Relaxed point defects in CaSc2O4 (Pnma)

Each is one defect in a periodic cell, named by the atoms that it adds and removes. Nearby atoms may have rearranged, and its site needn't be the most stable one. Unless it was free, the lattice is the bulk crystal's, which may come from another functional.

One interstitial Sc atom (Ca16O64Sc33, charge +2, atomic moments summing to 0.9 μB), loosely relaxed in r2SCAN+rVV10:
113
Lattice="-9.4004 -6.2625 0 9.4004 -6.2625 0 0 -6.2625 11.0674" pbc="T T T"
Sc -2.615 -7.046 0.025
O 1.135 -10.171 0.242
O -8.252 -7.045 0.24
O 1.135 -3.92 0.242
O 1.257 -7.045 0.263
O 3.888 -10.163 0.843
O 3.887 -3.926 0.843
O -5.449 -7.044 0.859
O 3.977 -7.044 0.859
Sc -0.772 -10.186 1.184
Sc 5.391 -8.581 1.237
Sc 8.629 -7.046 1.162
Sc 5.39 -5.508 1.239
Sc -0.772 -3.908 1.184
Sc -4.228 -8.749 1.415
Sc -0.469 -7.046 1.382
Sc -4.228 -5.341 1.417
Ca 2.195 -11.754 1.677
Ca -7.205 -8.601 1.676
Ca 2.337 -8.635 1.718
Ca 2.336 -5.457 1.718
O -2.768 -10.166 1.928
O 6.656 -7.045 1.921
O -2.768 -3.924 1.928
O -2.742 -7.044 2.005
O -0.193 -11.742 2.36
O -0.15 -8.697 2.435
O -0.149 -5.395 2.435
O -0.193 -2.35 2.36
O 4.479 -8.634 3.126
O 4.479 -5.454 3.127
O -4.935 -8.597 3.236
O -4.936 -5.491 3.236
O 1.959 -10.189 3.622
O -7.451 -7.046 3.609
O 1.947 -7.047 3.591
O 1.96 -3.903 3.623
Ca -2.406 -11.735 3.847
Ca 6.994 -8.619 3.847
Ca -2.391 -8.609 3.883
Ca -2.39 -5.483 3.884
Sc 0.669 -11.729 4.259
Sc -8.732 -8.626 4.258
Sc 0.7 -8.618 4.325
Sc 3.937 -7.044 4.305
Sc 0.701 -5.475 4.325
Sc -5.487 -10.182 4.383
Sc 3.913 -10.168 4.383
Sc -5.501 -7.044 4.434
O -0.748 -13.309 4.624
O -0.752 -10.175 4.686
O -0.736 -7.047 4.681
O -0.751 -3.918 4.686
O 5.83 -7.045 5.228
O -3.552 -10.168 5.274
O 5.847 -10.183 5.273
O -3.533 -7.044 5.311
O -5.908 -11.747 5.787
O 3.521 -11.734 5.846
O -5.879 -8.616 5.846
O 3.492 -8.604 5.787
O 0.779 -14.878 6.341
O 0.779 -11.738 6.342
O 0.747 -8.608 6.397
O 0.747 -5.483 6.398
Sc -0.541 -13.309 6.636
Sc -3.989 -11.725 6.645
Sc 5.412 -8.627 6.645
Sc 5.449 -11.742 6.743
Sc -3.951 -8.609 6.743
Sc -0.676 -10.165 6.752
Sc 8.726 -10.19 6.753
Sc -0.688 -7.046 6.774
Ca -7.025 -10.174 7.24
Ca 2.375 -10.178 7.241
Ca 2.379 -7.045 7.236
O -1.953 -14.878 7.269
Ca 2.428 -13.306 7.266
O -1.953 -11.738 7.269
O 7.438 -11.736 7.45
O -1.963 -8.618 7.451
O -4.454 -13.307 7.926
O 4.895 -13.307 7.955
O -4.467 -10.212 7.955
O 4.934 -10.14 7.955
O 0.179 -13.308 8.643
O 0.16 -16.409 8.678
Ca -2.283 -13.307 8.73
O 0.16 -10.206 8.678
O 0.177 -7.045 8.673
O 2.74 -14.885 9.157
O -6.656 -11.742 9.16
O 2.74 -11.729 9.156
O 2.744 -8.608 9.16
Ca -2.307 -10.163 9.363
Ca 7.093 -10.188 9.364
Ca -2.32 -7.044 9.357
Sc -5.385 -13.306 9.824
Sc 4.018 -13.306 9.848
Sc -5.37 -10.168 9.811
Sc 4.031 -10.182 9.811
Sc 0.762 -14.866 9.876
Sc -8.673 -11.735 9.861
Sc 0.762 -11.749 9.876
Sc 0.728 -8.617 9.861
O 5.442 -11.734 10.232
O -3.959 -8.618 10.231
O -3.881 -14.849 10.309
O -3.88 -11.767 10.31
O -1.167 -14.791 10.829
O -1.167 -11.826 10.829
O 8.199 -11.732 10.803
O -1.202 -8.622 10.803

O in place of one Ca atom (Ca15O65Sc32, charge -2), loosely relaxed in r2SCAN+rVV10:
112
Lattice="-9.4004 -6.2625 0 9.4004 -6.2625 0 0 -6.2625 11.0674" pbc="T T T"
O 1.113 -10.118 0.175
O 1.17 -7.052 0.22
O 1.171 -3.921 0.229
O 1.116 -0.856 0.191
O 4.005 -10.123 0.79
O -5.406 -7.118 0.797
O 3.944 -7.059 0.822
O 3.944 -3.925 0.818
Sc -0.762 -7.057 1.146
Sc -0.732 -10.207 1.172
Sc -4.017 -8.627 1.192
Sc 5.393 -8.629 1.201
Sc 8.66 -7.051 1.172
Sc 5.352 -5.492 1.226
Sc -0.754 -3.925 1.163
Sc -4.215 -5.492 1.276
Ca 2.304 -8.756 1.609
Ca -7.107 -8.404 1.698
Ca 2.29 -5.478 1.674
O -2.752 -10.189 1.885
O -2.734 -7.071 1.874
O 6.648 -7.06 1.891
O -2.735 -3.921 1.892
O -0.391 -11.763 2.439
O -0.158 -8.63 2.354
O -0.193 -5.497 2.374
O -0.194 -2.357 2.378
O 2.183 -10.592 3.092
O -4.877 -8.624 3.138
O 4.513 -8.632 3.139
O 4.483 -5.497 3.129
O -4.676 -5.534 3.254
O 1.933 -7.05 3.646
O 1.951 -3.938 3.626
Ca -2.38 -11.751 3.814
Ca -2.483 -8.626 3.815
Ca 6.998 -8.621 3.818
O -7.445 -7.154 3.774
Ca -2.391 -5.495 3.791
Sc 0.716 -11.787 4.161
Sc -5.465 -10.19 4.334
Sc 4.019 -10.219 4.323
Sc -8.751 -8.64 4.301
Sc 0.519 -8.503 4.284
Sc -5.445 -7.063 4.35
Sc 3.936 -7.077 4.343
Sc 0.667 -5.457 4.288
O 1.93 -10.015 4.448
O -0.759 -13.342 4.671
O -0.813 -10.137 4.659
O -0.806 -7.009 4.695
O -0.768 -3.934 4.685
O -3.547 -10.193 5.262
O 5.898 -10.179 5.282
O -3.515 -7.094 5.303
O 5.882 -7.052 5.258
O -5.872 -11.755 5.788
O 3.572 -11.784 5.799
O -5.859 -8.646 5.809
O 3.599 -8.573 5.842
O 0.727 -11.769 6.324
O 0.747 -14.9 6.382
O 0.724 -8.582 6.376
O 0.752 -5.489 6.362
Sc -0.672 -13.306 6.741
Sc -3.945 -11.757 6.695
Sc 5.465 -11.766 6.714
Sc -0.666 -10.192 6.727
Sc -3.948 -8.629 6.726
Sc 5.467 -8.619 6.724
Sc 8.727 -10.19 6.778
Sc -0.679 -7.045 6.804
Ca 2.394 -10.186 7.12
Ca 2.387 -13.318 7.188
Ca -7.009 -10.196 7.229
Ca 2.392 -7.053 7.219
O -1.958 -11.748 7.418
O -1.944 -14.886 7.456
O 7.437 -11.75 7.465
O -1.958 -8.625 7.457
O -4.459 -13.308 7.933
O 4.905 -13.32 7.924
O -4.481 -10.203 7.925
O 4.905 -10.198 7.913
O 0.192 -13.301 8.637
O 0.187 -10.198 8.638
O 0.203 -16.479 8.653
O 0.196 -7.03 8.669
O 2.74 -14.885 9.12
O -6.646 -11.756 9.115
O 2.742 -11.753 9.107
O 2.741 -8.621 9.105
Ca -2.313 -13.31 9.355
Ca -2.301 -10.195 9.357
Ca 7.102 -10.196 9.375
Ca -2.298 -7.053 9.383
Sc 0.729 -14.889 9.838
Sc -5.368 -13.314 9.814
Sc 4.018 -13.319 9.811
Sc -5.361 -10.195 9.817
Sc 4.013 -10.186 9.801
Sc 0.756 -11.749 9.854
Sc 0.746 -8.622 9.852
Sc -8.579 -11.751 9.967
O -3.945 -14.906 10.178
O -3.956 -11.757 10.226
O 5.45 -11.756 10.21
O -3.939 -8.601 10.182
O -1.199 -14.871 10.778
O -1.156 -11.755 10.777
O 8.237 -11.754 10.807
O -1.195 -8.641 10.788

O in place of one Ca atom (Ca15O65Sc32, charge -4), loosely relaxed in r2SCAN+rVV10:
112
Lattice="-9.4004 -6.2625 0 9.4004 -6.2625 0 0 -6.2625 11.0674" pbc="T T T"
O 1.049 -10.15 0.142
O 1.047 -0.809 0.139
O 1.156 -7.01 0.176
O 1.156 -3.951 0.176
O 4.069 -10.15 0.747
O -5.33 -7.071 0.746
O 3.973 -7.014 0.795
O 3.975 -3.947 0.794
Sc -0.804 -10.192 1.152
Sc -4.073 -8.633 1.201
Sc 5.329 -8.589 1.199
Sc -0.714 -7.059 1.164
Sc 8.593 -7.031 1.152
Sc 5.341 -5.482 1.212
Sc -0.712 -3.899 1.164
Sc -4.132 -5.48 1.283
Ca 2.284 -5.479 1.679
O -2.782 -10.16 1.899
Ca 2.263 -9.572 1.902
Ca -7.134 -7.633 1.9
O -2.711 -7.074 1.878
O 6.619 -7.064 1.901
O -2.71 -3.887 1.877
O -0.48 -11.744 2.425
O -0.161 -8.664 2.366
O -0.176 -5.479 2.375
O -0.161 -2.294 2.366
O 2.215 -11.735 2.491
O 4.488 -8.672 3.137
O -4.912 -8.552 3.138
O 4.451 -5.481 3.122
O -4.578 -5.483 3.291
O 1.926 -6.995 3.733
O 1.929 -3.963 3.735
Ca -2.334 -11.742 3.838
Ca -2.436 -8.608 3.81
Ca 6.965 -8.615 3.811
Ca -2.361 -5.479 3.812
Sc 0.918 -11.737 3.998
O 1.97 -13.542 4.241
O 1.971 -9.936 4.247
Sc -5.488 -10.155 4.321
Sc -8.811 -8.678 4.323
Sc 0.589 -8.545 4.323
Sc 3.911 -7.069 4.32
Sc 0.663 -5.477 4.316
Sc 3.997 -10.215 4.39
Sc -5.398 -7.01 4.394
O -0.817 -13.384 4.674
O -0.82 -10.1 4.673
O -0.814 -7.005 4.706
O -0.815 -3.954 4.705
O -3.544 -10.18 5.245
O 5.856 -7.043 5.245
O 5.9 -10.152 5.328
O -3.497 -7.071 5.331
O -5.864 -11.743 5.796
O 3.596 -11.743 5.834
O -5.799 -8.663 5.859
O 3.603 -8.559 5.859
O 0.741 -11.742 6.327
O 0.719 -14.926 6.414
O 0.718 -8.556 6.414
O 0.741 -5.48 6.392
Sc -0.659 -13.285 6.708
Sc -3.947 -11.743 6.664
Sc -0.657 -10.2 6.707
Sc -3.93 -8.625 6.728
Sc 5.471 -8.598 6.728
Sc 5.478 -11.742 6.757
Sc 8.71 -10.173 6.795
Sc -0.69 -7.049 6.798
Ca 2.359 -13.32 7.101
Ca 2.359 -10.164 7.097
Ca -7.013 -10.185 7.211
Ca 2.386 -7.037 7.21
O -1.956 -11.742 7.393
O -1.954 -14.862 7.462
O 7.433 -11.742 7.49
O -1.955 -8.622 7.463
O -4.45 -13.28 7.923
O 4.923 -13.314 7.933
O -4.451 -10.205 7.924
O 4.923 -10.171 7.933
O 0.169 -13.308 8.635
O 0.169 -10.177 8.633
O 0.174 -16.448 8.661
O 0.175 -7.036 8.664
O 2.741 -14.891 9.095
O -6.652 -11.743 9.107
O 2.741 -11.743 9.076
O 2.743 -8.594 9.093
Ca -2.279 -13.298 9.355
Ca -2.278 -10.186 9.356
Ca 7.084 -10.171 9.366
Ca -2.316 -7.049 9.366
Sc -5.334 -13.298 9.786
Sc 3.993 -13.31 9.804
Sc 0.75 -11.741 9.838
Sc -5.336 -10.187 9.787
Sc 3.993 -10.175 9.804
Sc 0.758 -14.86 9.875
Sc -8.625 -11.74 9.915
Sc 0.761 -8.627 9.873
O -3.943 -14.897 10.174
O -3.923 -11.742 10.197
O 5.445 -11.744 10.182
O -3.942 -8.589 10.173
O -1.2 -14.852 10.785
O -1.164 -11.743 10.785
O 8.174 -11.742 10.79
O -1.199 -8.631 10.785

O in place of one Ca atom (Ca15O65Sc32, charge -3, atomic moments summing to 0.8 μB), loosely relaxed in r2SCAN+rVV10:
112
Lattice="-9.4004 -6.2625 0 9.4004 -6.2625 0 0 -6.2625 11.0674" pbc="T T T"
O 1.06 -10.127 0.133
O 1.06 -0.833 0.134
O 1.164 -7.027 0.204
O 1.165 -3.934 0.204
O 4.047 -10.137 0.766
O -5.353 -7.084 0.766
O 3.964 -7.027 0.823
O 3.964 -3.932 0.822
Sc -0.79 -10.187 1.144
Sc 8.61 -7.036 1.144
Sc -4.057 -8.625 1.216
Sc 5.344 -8.598 1.216
Sc -0.722 -7.057 1.172
Sc 5.347 -5.48 1.222
Sc -0.721 -3.901 1.172
Sc -4.161 -5.48 1.274
Ca 2.289 -5.479 1.684
Ca 2.26 -9.325 1.833
Ca -7.14 -7.89 1.837
O -2.772 -10.159 1.898
O 6.629 -7.063 1.898
O -2.725 -7.049 1.907
O -2.724 -3.91 1.906
O 1.956 -11.739 2.201
O -0.485 -11.743 2.417
O -0.152 -8.661 2.372
O -0.173 -5.479 2.376
O -0.151 -2.299 2.373
O 4.483 -5.479 3.139
O 4.496 -8.656 3.153
O -4.904 -8.565 3.153
O -4.774 -5.48 3.254
O 1.94 -7.019 3.705
O 1.94 -3.94 3.705
Ca -2.377 -11.743 3.828
Ca -2.413 -8.613 3.812
Ca 6.987 -8.609 3.813
Ca -2.399 -5.48 3.812
Sc 0.794 -11.741 4.04
O 1.988 -13.459 4.1
O 1.988 -10.023 4.099
Sc -5.474 -10.162 4.331
Sc -8.778 -8.654 4.33
Sc 0.622 -8.567 4.327
Sc 3.926 -7.059 4.331
Sc 0.664 -5.479 4.301
Sc 4.003 -10.188 4.429
Sc -5.397 -7.033 4.43
O -0.783 -13.342 4.67
O -0.783 -10.143 4.669
O -0.793 -7.021 4.69
O -0.793 -3.938 4.69
O -3.53 -10.176 5.256
O 5.915 -10.163 5.324
O -3.485 -7.058 5.324
O 5.87 -7.046 5.256
O -5.862 -11.742 5.799
O 3.603 -11.742 5.868
O -5.807 -8.65 5.856
O 3.593 -8.572 5.856
O 0.747 -11.741 6.313
O 0.733 -14.908 6.4
O 0.733 -8.576 6.399
O 0.745 -5.479 6.376
Sc -0.658 -13.28 6.723
Sc -3.943 -11.742 6.683
Sc -0.657 -10.203 6.724
Sc -3.923 -8.626 6.74
Sc 5.478 -8.594 6.74
Sc 5.484 -11.741 6.772
Sc 8.717 -10.175 6.791
Sc -0.683 -7.047 6.79
Ca 2.37 -13.309 7.154
Ca -7.012 -10.181 7.22
Ca 2.37 -10.174 7.155
Ca 2.388 -7.039 7.219
O -1.956 -11.742 7.409
O -1.945 -14.861 7.458
O 7.448 -11.742 7.486
O -1.946 -8.623 7.457
O -4.453 -13.285 7.933
O 4.937 -13.317 7.948
O -4.454 -10.199 7.932
O 4.938 -10.166 7.948
O 0.184 -13.294 8.636
O 0.185 -10.191 8.636
O 0.19 -16.45 8.653
O 0.191 -7.036 8.652
O 2.745 -14.881 9.1
O -6.645 -11.743 9.104
O 2.744 -11.743 9.1
O 2.746 -8.605 9.099
Ca -2.288 -13.296 9.361
Ca -2.287 -10.188 9.361
Ca 7.088 -10.171 9.365
Ca -2.312 -7.05 9.365
Sc -5.349 -13.301 9.804
Sc 4.003 -13.314 9.823
Sc -5.349 -10.184 9.804
Sc 4.003 -10.172 9.823
Sc 0.755 -14.858 9.862
Sc -8.607 -11.742 9.925
Sc 0.755 -11.742 9.862
Sc 0.758 -8.627 9.863
O -3.943 -14.894 10.19
O -3.931 -11.743 10.213
O 5.443 -11.743 10.203
O -3.943 -8.593 10.19
O -1.202 -14.85 10.789
O -1.162 -11.742 10.797
O 8.191 -11.743 10.783
O -1.201 -8.635 10.789

O in place of one Sc atom (Ca16O65Sc31, charge +1), loosely relaxed in r2SCAN+rVV10:
112
Lattice="-9.4004 -6.2625 0 9.4004 -6.2625 0 0 -6.2625 11.0674" pbc="T T T"
O 1.188 -10.172 0.24
O -8.211 -7.052 0.239
O 1.178 -7.207 0.366
O 1.177 -3.756 0.363
O 3.952 -10.181 0.847
O -5.448 -7.045 0.848
O 3.953 -7.045 0.842
O 3.953 -3.92 0.841
Sc -0.753 -10.177 1.175
Sc -4.021 -8.617 1.229
Sc 5.379 -8.611 1.229
Sc -0.702 -7.062 1.184
Sc 8.649 -7.047 1.175
Sc 5.346 -5.484 1.24
Sc -0.703 -3.899 1.181
Sc -4.018 -5.484 1.251
Ca 2.199 -5.48 1.485
Ca 2.31 -11.745 1.672
Ca -7.059 -8.602 1.751
Ca 2.341 -8.624 1.753
O -2.732 -10.179 1.885
O -2.727 -7.043 1.901
O 6.669 -7.049 1.885
O -2.727 -3.922 1.899
O -0.161 -11.743 2.36
O -0.235 -8.635 2.43
O -0.165 -5.48 2.387
O -0.234 -2.327 2.428
O -4.876 -8.614 3.141
O 4.525 -8.613 3.142
O -4.877 -5.482 3.147
O 4.566 -5.482 3.173
O 1.969 -10.182 3.638
O -7.43 -7.044 3.637
O 1.966 -3.897 3.648
O 1.966 -7.065 3.65
Ca -2.428 -11.744 3.804
Ca -2.392 -8.606 3.811
Ca 7.008 -8.622 3.811
Ca -2.362 -5.482 3.842
Sc 0.689 -11.744 4.253
Sc -5.444 -10.182 4.341
Sc 3.974 -10.179 4.349
Sc -8.728 -8.616 4.3
Sc 0.674 -8.606 4.299
Sc -5.426 -7.048 4.35
Sc 3.956 -7.045 4.341
Sc 0.71 -5.481 4.29
O -0.773 -13.292 4.652
O -0.771 -10.194 4.653
O -0.722 -7.057 4.72
O -0.722 -3.906 4.721
O -3.503 -10.177 5.295
O 5.897 -10.175 5.282
O -3.503 -7.051 5.283
O 5.897 -7.048 5.295
O -5.876 -11.744 5.791
O 3.552 -11.744 5.791
O -5.863 -8.611 5.799
O 3.537 -8.615 5.799
O 0.722 -14.783 6.437
O 0.717 -11.742 6.357
O 0.721 -8.702 6.438
O 0.76 -5.48 6.399
Sc -0.752 -13.281 6.65
Sc -3.979 -11.744 6.724
Sc 5.479 -11.744 6.728
Sc -0.751 -10.204 6.653
Sc -3.942 -8.617 6.719
Sc 5.458 -8.609 6.719
Sc 8.74 -10.17 6.806
Sc -0.66 -7.053 6.805
Ca 2.43 -13.283 7.197
Ca -6.999 -10.164 7.236
Ca 2.432 -10.204 7.196
Ca 2.4 -7.06 7.235
O -1.975 -11.743 7.447
O -1.93 -14.825 7.49
O 7.466 -11.743 7.466
O -1.93 -8.66 7.49
O -4.514 -13.313 7.938
O 4.937 -13.315 7.934
O -4.515 -10.176 7.938
O 4.935 -10.173 7.933
O 0.214 -16.39 8.686
O 0.178 -12.931 8.748
O 0.177 -10.558 8.748
O 0.213 -7.096 8.686
O 2.837 -11.747 9.044
O 2.72 -14.846 9.125
O -6.666 -11.745 9.149
O 2.72 -8.643 9.123
Ca -2.381 -13.312 9.373
Ca -2.381 -10.174 9.373
Ca 7.097 -10.174 9.385
Ca -2.303 -7.049 9.385
O 0.432 -11.744 9.459
Sc -5.407 -13.321 9.836
Sc 4.021 -13.299 9.82
Sc -8.662 -11.742 9.845
Sc -5.407 -10.17 9.835
Sc 4.018 -10.19 9.819
Sc 0.804 -14.85 9.988
Sc 0.805 -8.636 9.988
O -3.966 -14.87 10.22
O -3.967 -11.744 10.224
O 5.456 -11.744 10.225
O -3.966 -8.62 10.22
O -1.163 -14.85 10.774
O -1.309 -11.743 10.828
O 8.243 -11.744 10.795
O -1.162 -8.636 10.772

O in place of one Sc atom (Ca16O65Sc31, charge -1), loosely relaxed in r2SCAN+rVV10:
112
Lattice="-9.4004 -6.2625 0 9.4004 -6.2625 0 0 -6.2625 11.0674" pbc="T T T"
O 1.163 -10.164 0.238
O -8.247 -7.066 0.224
O 1.17 -7.03 0.245
O 1.153 -3.913 0.235
O 3.944 -10.138 0.844
O -5.448 -7.071 0.831
O 3.951 -7.043 0.839
O 3.958 -3.921 0.829
Sc -0.759 -10.179 1.166
Sc -4.012 -8.604 1.229
Sc 5.372 -8.61 1.221
Sc -0.753 -7.031 1.178
Sc 8.638 -7.024 1.164
Sc 5.386 -5.485 1.249
Sc -0.765 -3.897 1.181
Sc -4.136 -5.474 1.259
Ca -7.064 -8.62 1.583
Ca 2.307 -8.602 1.673
Ca 2.312 -5.478 1.703
O -2.738 -10.172 1.88
O -2.749 -7.013 1.877
O 6.661 -7.047 1.883
O -2.751 -3.923 1.899
Ca 2.037 -11.739 2.032
O -0.289 -11.736 2.316
O -0.214 -8.593 2.363
O -0.194 -5.461 2.372
O -0.283 -2.32 2.446
O 4.493 -5.475 3.12
O -4.778 -8.633 3.162
O 4.616 -8.595 3.169
O -4.914 -5.474 3.165
O -7.272 -7.317 3.406
O 2.082 -9.972 3.524
O 1.988 -7.014 3.609
O 1.967 -3.933 3.615
Ca -2.167 -11.638 3.809
Ca 6.977 -8.634 3.788
Ca -2.427 -8.547 3.836
Ca -2.395 -5.466 3.83
Sc -5.428 -10.182 4.33
Sc 3.923 -10.16 4.341
Sc 0.654 -8.736 4.258
Sc -8.617 -8.58 4.253
Sc -5.471 -7.064 4.316
Sc 3.97 -7.038 4.321
Sc 0.671 -5.505 4.272
O -0.899 -9.971 4.749
O -0.759 -6.999 4.674
O -0.742 -3.883 4.682
O -0.605 -13.058 4.838
O 0.685 -12.313 4.998
O -3.543 -10.178 5.302
O 5.891 -10.175 5.281
O 6.008 -7.051 5.279
O -3.533 -7.038 5.285
O -5.843 -11.76 5.783
O 3.505 -11.744 5.802
O -5.894 -8.618 5.791
O 3.561 -8.588 5.803
O 0.719 -14.852 6.372
O 0.674 -11.79 6.394
O 0.762 -8.611 6.369
O 0.765 -5.476 6.365
Sc -3.931 -11.743 6.703
Sc 5.441 -11.744 6.696
Sc 8.743 -10.204 6.742
Sc -0.755 -10.108 6.726
Sc -3.965 -8.613 6.714
Sc 5.457 -8.612 6.712
Sc -0.664 -7.039 6.737
Sc -0.753 -13.384 6.935
Ca 2.412 -13.331 7.212
Ca -7.004 -10.188 7.221
Ca 2.404 -10.153 7.215
Ca 2.405 -7.04 7.201
O 7.443 -11.746 7.431
O -1.968 -14.907 7.508
O -1.965 -11.74 7.502
O -1.974 -8.592 7.471
O -4.496 -13.309 7.927
O 4.875 -13.306 7.916
O -4.507 -10.18 7.931
O 4.888 -10.175 7.912
O 0.257 -10.214 8.59
O 0.203 -7.04 8.648
O 0.218 -16.436 8.656
O 0.21 -13.299 8.675
O 2.735 -14.867 9.138
O -6.66 -11.74 9.12
O 2.741 -11.741 9.135
O 2.739 -8.616 9.142
Ca -2.304 -7.039 9.349
Ca -2.334 -10.181 9.379
Ca 7.105 -10.182 9.359
Ca -2.366 -13.291 9.454
Sc -5.402 -13.303 9.828
Sc 4.027 -13.3 9.825
Sc -5.394 -10.175 9.838
Sc 4.041 -10.181 9.818
Sc 0.731 -8.612 9.836
Sc 0.75 -14.886 9.889
Sc -8.633 -11.746 9.894
Sc 0.759 -11.728 9.889
O -3.955 -14.878 10.207
O -3.979 -11.736 10.234
O 5.449 -11.745 10.213
O -3.957 -8.605 10.205
O 8.221 -11.741 10.747
O -1.182 -14.852 10.78
O -1.168 -11.723 10.787
O -1.178 -8.631 10.769

O in place of one Sc atom (Ca16O65Sc31, charge -3), loosely relaxed in r2SCAN+rVV10:
112
Lattice="-9.4004 -6.2625 0 9.4004 -6.2625 0 0 -6.2625 11.0674" pbc="T T T"
O 1.145 -10.171 0.234
O 1.139 -7.023 0.231
O -8.242 -7.053 0.266
O 1.158 -3.933 0.252
O 3.944 -10.147 0.833
O -5.466 -7.081 0.843
O 3.949 -7.053 0.828
O 3.943 -3.915 0.828
Sc -0.772 -10.19 1.161
Sc -4.031 -8.615 1.227
Sc 5.375 -8.629 1.247
Sc -0.783 -7.049 1.167
Sc 8.629 -7.049 1.173
Sc -0.77 -3.928 1.173
Sc -4.146 -5.485 1.265
Sc 5.38 -5.483 1.285
Ca 2.281 -8.544 1.505
Ca -7.094 -8.64 1.674
Ca 2.292 -5.478 1.708
O -2.749 -10.179 1.883
O -2.768 -7.029 1.896
O 6.654 -7.05 1.889
O -2.76 -3.954 1.895
Ca 2.033 -11.799 2.052
O -0.269 -11.741 2.32
O -0.226 -8.612 2.359
O -0.223 -5.493 2.377
O -0.233 -2.368 2.368
O 4.403 -5.492 3.093
O 2.186 -9.826 3.243
O -4.821 -8.642 3.157
O 4.631 -8.619 3.182
O -4.965 -5.494 3.168
O -7.317 -7.296 3.522
O 1.952 -7.036 3.604
O 1.95 -3.952 3.598
Ca -2.454 -8.606 3.835
Ca 6.965 -8.633 3.849
Ca -2.376 -5.494 3.828
Ca -2.001 -11.744 3.89
Sc -5.464 -10.199 4.331
Sc 0.629 -8.731 4.283
Sc -8.751 -8.513 4.269
Sc 3.944 -7.066 4.313
Sc 0.681 -5.496 4.294
O 1.788 -10.609 4.437
Sc 3.939 -10.202 4.396
Sc -5.481 -7.087 4.366
O -0.875 -13.508 4.749
O -0.742 -7.042 4.682
O -0.76 -3.959 4.686
O -0.93 -9.957 4.771
O -3.581 -10.202 5.282
O 5.873 -10.203 5.286
O -3.5 -7.065 5.286
O 5.836 -7.051 5.289
O -5.888 -11.759 5.784
O -5.859 -8.634 5.816
O 3.542 -8.62 5.797
O 3.617 -11.82 5.872
O 0.785 -14.889 6.388
O 0.773 -8.599 6.402
O 0.762 -5.492 6.382
O 0.733 -11.759 6.59
Sc -0.619 -13.281 6.732
Sc -3.948 -11.755 6.67
Sc 5.483 -11.77 6.723
Sc -0.624 -10.221 6.741
Sc 8.738 -10.173 6.745
Sc -3.928 -8.642 6.715
Sc 5.467 -8.61 6.722
Sc -0.665 -7.079 6.751
Ca 2.384 -10.219 7.139
Ca 2.397 -13.306 7.209
Ca -7.001 -10.19 7.218
Ca 2.398 -7.062 7.218
O -1.978 -11.751 7.423
O -1.962 -14.9 7.467
O 7.468 -11.753 7.455
O -1.961 -8.613 7.481
O -4.505 -13.317 7.933
O 4.939 -13.333 7.948
O -4.504 -10.194 7.935
O 4.922 -10.19 7.936
O 0.212 -16.461 8.66
O 0.124 -13.343 8.717
O 0.13 -10.146 8.724
O 0.208 -7.046 8.677
O -6.657 -11.75 9.136
O 2.741 -11.755 9.148
O 2.734 -14.872 9.169
O 2.735 -8.623 9.15
Ca -2.308 -13.312 9.34
Ca -2.3 -10.182 9.349
Ca 7.089 -10.191 9.351
Ca -2.292 -7.056 9.357
Sc 0.715 -14.89 9.85
Sc -5.382 -13.314 9.833
Sc 4.051 -13.309 9.818
Sc 0.729 -11.743 9.842
Sc -5.372 -10.185 9.831
Sc 4.023 -10.187 9.813
Sc -8.628 -11.751 9.906
Sc 0.742 -8.613 9.882
O -3.957 -14.881 10.208
O -3.974 -11.755 10.238
O 5.449 -11.748 10.235
O -3.944 -8.62 10.216
O -1.205 -14.879 10.782
O 8.22 -11.751 10.756
O -1.185 -11.749 10.782
O -1.192 -8.62 10.797
